Relaxed structures: Mo(110) on TaN(001) (rock salt structure)

The metal film is strained to fit the substrate, and the learned potential PET-MAD placed it. DFT then relaxed the substrate's upper half and the film's two nearest planes, with the rest of the film rigid.

The substrate's slab alone (20 N and 20 Ta atoms), relaxed in r2SCAN+rVV10:
40
Lattice="3.1021 3.1021 0 -6.2042 9.3063 0 0 0 27.2853" pbc="T T F"
N 1.542 1.561 5.5
N -1.56 4.663 5.5
N 1.542 4.663 5.5
N -4.662 7.765 5.5
N -1.56 7.765 5.5
Ta -0.009 3.111 5.83
Ta 3.093 3.111 5.83
Ta -3.111 6.213 5.83
Ta -0.009 6.213 5.83
Ta -3.111 9.315 5.83
N 0 0 7.877
Ta 1.551 1.551 7.877
N 0 3.102 7.877
Ta -1.551 4.653 7.877
Ta 1.551 4.653 7.877
N -3.102 6.204 7.877
N 0 6.204 7.877
Ta -4.653 7.755 7.877
Ta -1.551 7.755 7.877
N -3.102 9.306 7.877
N 1.644 1.736 10.045
N -1.361 4.786 10.044
N 1.49 4.57 10.053
N -4.728 7.59 10.051
N -1.677 7.702 10.052
Ta -0.081 3.048 10.17
Ta -3.12 6.071 10.175
Ta 0.109 6.346 10.152
Ta -3.27 9.274 10.161
Ta -6.053 9.377 10.153
Ta 1.515 1.538 12.132
Ta -1.581 4.638 12.133
Ta 1.58 4.665 12.132
Ta -4.634 7.73 12.131
Ta -1.58 7.767 12.136
N -0.023 6.191 12.425
N -3.114 12.374 12.438
N 0.012 3.127 12.456
N -3.103 6.186 12.48
N -3.121 9.313 12.454

The substrate's slab alone (20 N and 20 Ta atoms), relaxed in r2SCAN+rVV10:
40
Lattice="3.1021 3.1021 0 -6.2042 9.3063 0 0 0 27.2853" pbc="T T F"
N 1.542 1.561 5.5
N -1.56 4.663 5.5
N 1.542 4.663 5.5
N -4.662 7.765 5.5
N -1.56 7.765 5.5
Ta -0.009 3.111 5.83
Ta 3.093 3.111 5.83
Ta -3.111 6.213 5.83
Ta -0.009 6.213 5.83
Ta -3.111 9.315 5.83
N 0 0 7.877
Ta 1.551 1.551 7.877
N 0 3.102 7.877
Ta -1.551 4.653 7.877
Ta 1.551 4.653 7.877
N -3.102 6.204 7.877
N 0 6.204 7.877
Ta -4.653 7.755 7.877
Ta -1.551 7.755 7.877
N -3.102 9.306 7.877
N 1.54 1.546 10.062
N -1.562 4.648 10.062
N 1.54 4.648 10.062
N -4.664 7.75 10.062
N -1.562 7.75 10.062
Ta -0.01 3.098 10.215
Ta 3.092 3.098 10.215
Ta -3.112 6.2 10.215
Ta -0.01 6.2 10.215
Ta -3.112 9.302 10.215
Ta 1.556 1.556 12.17
Ta -1.546 4.659 12.17
Ta 1.556 4.658 12.17
Ta -4.649 7.761 12.17
Ta -1.546 7.761 12.17
N 0.006 0.005 12.515
N 0.006 3.107 12.515
N -3.096 6.21 12.515
N 0.006 6.21 12.515
N -3.096 9.312 12.515

The strained film alone (28 Mo atoms), relaxed in r2SCAN+rVV10:
28
Lattice="3.1021 3.1021 0 -6.2042 9.3063 0 0 0 27.2853" pbc="T T F"
Mo 0.386 1.987 14.737
Mo -1.83 4.203 14.737
Mo 0.829 4.646 14.737
Mo -4.046 6.419 14.737
Mo -1.387 6.862 14.737
Mo -3.603 9.078 14.737
Mo -3.16 11.737 14.737
Mo -0.721 3.094 16.888
Mo 1.938 3.537 16.888
Mo -2.937 5.31 16.888
Mo -0.278 5.753 16.888
Mo -2.494 7.969 16.888
Mo -4.71 10.185 16.888
Mo -2.051 10.628 16.888
Mo 0.387 1.988 19.126
Mo -1.828 4.204 19.126
Mo 0.831 4.647 19.126
Mo -4.044 6.42 19.126
Mo -1.385 6.863 19.126
Mo -3.601 9.079 19.126
Mo -3.158 11.738 19.126
Mo -0.72 3.096 21.349
Mo 1.939 3.539 21.349
Mo -2.936 5.312 21.349
Mo -0.277 5.755 21.349
Mo -2.493 7.971 21.349
Mo -4.709 10.187 21.349
Mo -2.05 10.63 21.349
